Relaxed surfaces of BaK4Nb5O15 (P4/mmm)

Miller indices refer to the conventional cell with roughly a = 4.0 Å, c = 20.1 Å. A slab's termination, or an adsorbate's site, needn't be the most stable one. Unless it was free, the lattice is the bulk crystal's, which may come from another functional.

A (001) slab (1 Ba, 4 K, 5 Nb and 15 O atoms), relaxed in r2SCAN with the first 13 atoms held:
25
Lattice="4.0103 0 0 0 4.0103 0 0 0 34.1198" pbc="T T F"
O 2.005 0 6.544
O 0 2.005 6.544
Nb 2.005 2.005 6.751
O 2.005 2.005 8.593
K 0 0 8.655
O 2.005 0 10.694
O 0 2.005 10.694
Nb 2.005 2.005 10.694
K 0 0 12.688
O 2.005 2.005 12.725
O 2.005 0 14.739
O 0 2.005 14.739
Nb 2.005 2.005 14.653
K 0 0 16.672
O 2.005 2.005 16.768
Nb 2.005 2.005 18.678
O 2.005 0 18.785
O 0 2.005 18.785
Ba 0 0 20.804
O 2.005 2.005 20.753
O 2.005 0 22.815
O 0 2.005 22.815
Nb 2.005 2.005 23.006
O 2.005 2.005 24.827
K 0 0 24.984

A (001) slab (1 Ba, 4 K, 5 Nb and 15 O atoms), relaxed in r2SCAN with the first 12 atoms held:
25
Lattice="4.0103 0 0 0 4.0103 0 0 0 34.1198" pbc="T T F"
K 0 0 6.596
O 2.005 2.005 6.76
Nb 2.005 2.005 8.584
O 2.005 0 8.764
O 0 2.005 8.764
Ba 0 0 10.8
O 2.005 2.005 10.8
O 2.005 0 12.799
O 0 2.005 12.799
Nb 2.005 2.005 12.938
O 2.005 2.005 14.823
K 0 0 14.949
O 2.005 0 16.887
O 0 2.005 16.887
Nb 2.005 2.005 16.911
K 0 0 18.898
O 2.005 2.005 18.921
Nb 2.005 2.005 20.847
O 2.005 0 20.945
O 0 2.005 20.945
K 0 0 22.943
O 2.005 2.005 23.032
Nb 2.005 2.005 24.852
O 2.005 0 25.085
O 0 2.005 25.085

A (001) slab with H added as an adsorbate (4 Ba, 1 H, 16 K, 20 Nb and 60 O atoms), relaxed in r2SCAN with the first 48 atoms held:
101
Lattice="8.0206 0 0 0 8.0206 0 0 0 34.1198" pbc="T T F"
K 0 0 6.596
K 4.01 0 6.596
K 0 4.01 6.596
K 4.01 4.01 6.596
O 2.005 2.005 6.76
O 6.015 2.005 6.76
O 2.005 6.015 6.76
O 6.015 6.015 6.76
Nb 2.005 2.005 8.584
Nb 6.015 2.005 8.584
Nb 2.005 6.015 8.584
Nb 6.015 6.015 8.584
O 2.005 0 8.764
O 6.015 0 8.764
O 0 2.005 8.764
O 4.01 2.005 8.764
O 2.005 4.01 8.764
O 6.015 4.01 8.764
O 0 6.015 8.764
O 4.01 6.015 8.764
Ba 0 0 10.8
Ba 4.01 0 10.8
O 2.005 2.005 10.8
O 6.015 2.005 10.8
Ba 0 4.01 10.8
Ba 4.01 4.01 10.8
O 2.005 6.015 10.8
O 6.015 6.015 10.8
O 2.005 0 12.799
O 6.015 0 12.799
O 0 2.005 12.799
O 4.01 2.005 12.799
O 2.005 4.01 12.799
O 6.015 4.01 12.799
O 0 6.015 12.799
O 4.01 6.015 12.799
Nb 2.005 2.005 12.938
Nb 6.015 2.005 12.938
Nb 2.005 6.015 12.938
Nb 6.015 6.015 12.938
O 2.005 2.005 14.823
O 6.015 2.005 14.823
O 2.005 6.015 14.823
O 6.015 6.015 14.823
K 0 0 14.949
K 4.01 0 14.949
K 0 4.01 14.949
K 4.01 4.01 14.949
O 2.005 0.001 16.889
O 6.016 0.001 16.889
O 0 2.005 16.892
Nb 2.006 1.995 16.902
O 4.01 2.005 16.888
Nb 6.015 1.995 16.902
O 2.005 4.011 16.889
O 6.016 4.011 16.889
O 0 6.015 16.89
Nb 2.005 6.005 16.905
O 4.01 6.015 16.89
Nb 6.015 6.005 16.905
O 2.012 2.001 18.932
O 6.009 2.001 18.932
K 0 4.006 18.89
K 4.01 4.006 18.89
O 2.005 6.01 18.929
O 6.015 6.01 18.929
K 0 8.015 18.888
K 4.01 8.015 18.891
Nb 2.005 2.002 20.837
Nb 6.016 2.002 20.837
Nb 2.005 6.011 20.84
Nb 6.016 6.011 20.84
O 0 2 20.96
O 4.01 2 20.98
O 2.005 4.004 20.96
O 6.015 4.004 20.96
O 0 6.009 20.958
O 4.01 6.01 20.959
O 2.005 8.015 20.959
O 6.016 8.015 20.959
K 0 4.027 22.914
K 4.01 4.039 22.901
K 0 7.996 22.886
K 4.01 7.987 22.91
O 1.975 1.996 23.08
O 6.045 1.996 23.08
O 2.001 6.008 23.072
O 6.02 6.008 23.072
Nb 2.094 2.015 24.881
Nb 5.927 2.015 24.881
Nb 2.002 6.018 24.884
Nb 6.019 6.018 24.884
O 4.01 2.013 25.114
O 1.945 3.947 25.123
O 6.076 3.947 25.123
O 0 6.034 25.15
O 4.01 5.966 25.123
O 2.015 8.018 25.145
O 6.006 8.018 25.145
O 0 1.778 25.453
H 0 0.83 25.669

A (001) slab (4 Ba, 16 K, 20 Nb and 60 O atoms), relaxed in r2SCAN with the first 48 atoms held:
100
Lattice="8.0206 0 0 0 8.0206 0 0 0 34.1198" pbc="T T F"
K 0 0 6.596
K 4.01 0 6.596
K 0 4.01 6.596
K 4.01 4.01 6.596
O 2.005 2.005 6.76
O 6.015 2.005 6.76
O 2.005 6.015 6.76
O 6.015 6.015 6.76
Nb 2.005 2.005 8.584
Nb 6.015 2.005 8.584
Nb 2.005 6.015 8.584
Nb 6.015 6.015 8.584
O 2.005 0 8.764
O 6.015 0 8.764
O 0 2.005 8.764
O 4.01 2.005 8.764
O 2.005 4.01 8.764
O 6.015 4.01 8.764
O 0 6.015 8.764
O 4.01 6.015 8.764
Ba 0 0 10.8
Ba 4.01 0 10.8
O 2.005 2.005 10.8
O 6.015 2.005 10.8
Ba 0 4.01 10.8
Ba 4.01 4.01 10.8
O 2.005 6.015 10.8
O 6.015 6.015 10.8
O 2.005 0 12.799
O 6.015 0 12.799
O 0 2.005 12.799
O 4.01 2.005 12.799
O 2.005 4.01 12.799
O 6.015 4.01 12.799
O 0 6.015 12.799
O 4.01 6.015 12.799
Nb 2.005 2.005 12.938
Nb 6.015 2.005 12.938
Nb 2.005 6.015 12.938
Nb 6.015 6.015 12.938
O 2.005 2.005 14.823
O 6.015 2.005 14.823
O 2.005 6.015 14.823
O 6.015 6.015 14.823
K 0 0 14.949
K 4.01 0 14.949
K 0 4.01 14.949
K 4.01 4.01 14.949
O 2.005 0.001 16.888
O 6.015 0.001 16.888
O 0 2.007 16.888
Nb 2.005 2.007 16.91
O 4.01 2.007 16.888
Nb 6.015 2.007 16.91
O 2.005 4.011 16.888
O 6.015 4.011 16.888
O 0 6.017 16.888
Nb 2.005 6.017 16.91
O 4.01 6.017 16.888
Nb 6.015 6.017 16.91
K 0 0.005 18.897
K 4.01 0.005 18.897
O 2.005 2.009 18.923
O 6.015 2.009 18.923
K 0 4.017 18.897
K 4.01 4.017 18.897
O 2.005 6.02 18.921
O 6.015 6.02 18.921
Nb 2.005 2.018 20.846
Nb 6.015 2.018 20.846
Nb 2.005 6.029 20.846
Nb 6.015 6.029 20.846
O 2.005 0.003 20.947
O 6.015 0.003 20.947
O 0 2.009 20.946
O 4.01 2.009 20.948
O 2.005 4.013 20.947
O 6.015 4.013 20.947
O 0 6.019 20.944
O 4.01 6.019 20.944
K 0 0.015 22.934
K 4.01 0.015 22.935
K 0 4.026 22.935
K 4.01 4.026 22.934
O 2.004 2.004 23.041
O 6.016 2.004 23.041
O 2.005 6.014 23.036
O 6.016 6.014 23.036
Nb 2.005 2.056 24.861
Nb 6.016 2.056 24.861
Nb 2.005 6.066 24.856
Nb 6.015 6.066 24.856
O 0 1.953 25.096
O 4.01 1.954 25.094
O 2.004 3.948 25.105
O 6.016 3.948 25.105
O 0 5.964 25.087
O 4.01 5.963 25.087
O 2.006 7.956 25.104
O 6.015 7.956 25.104
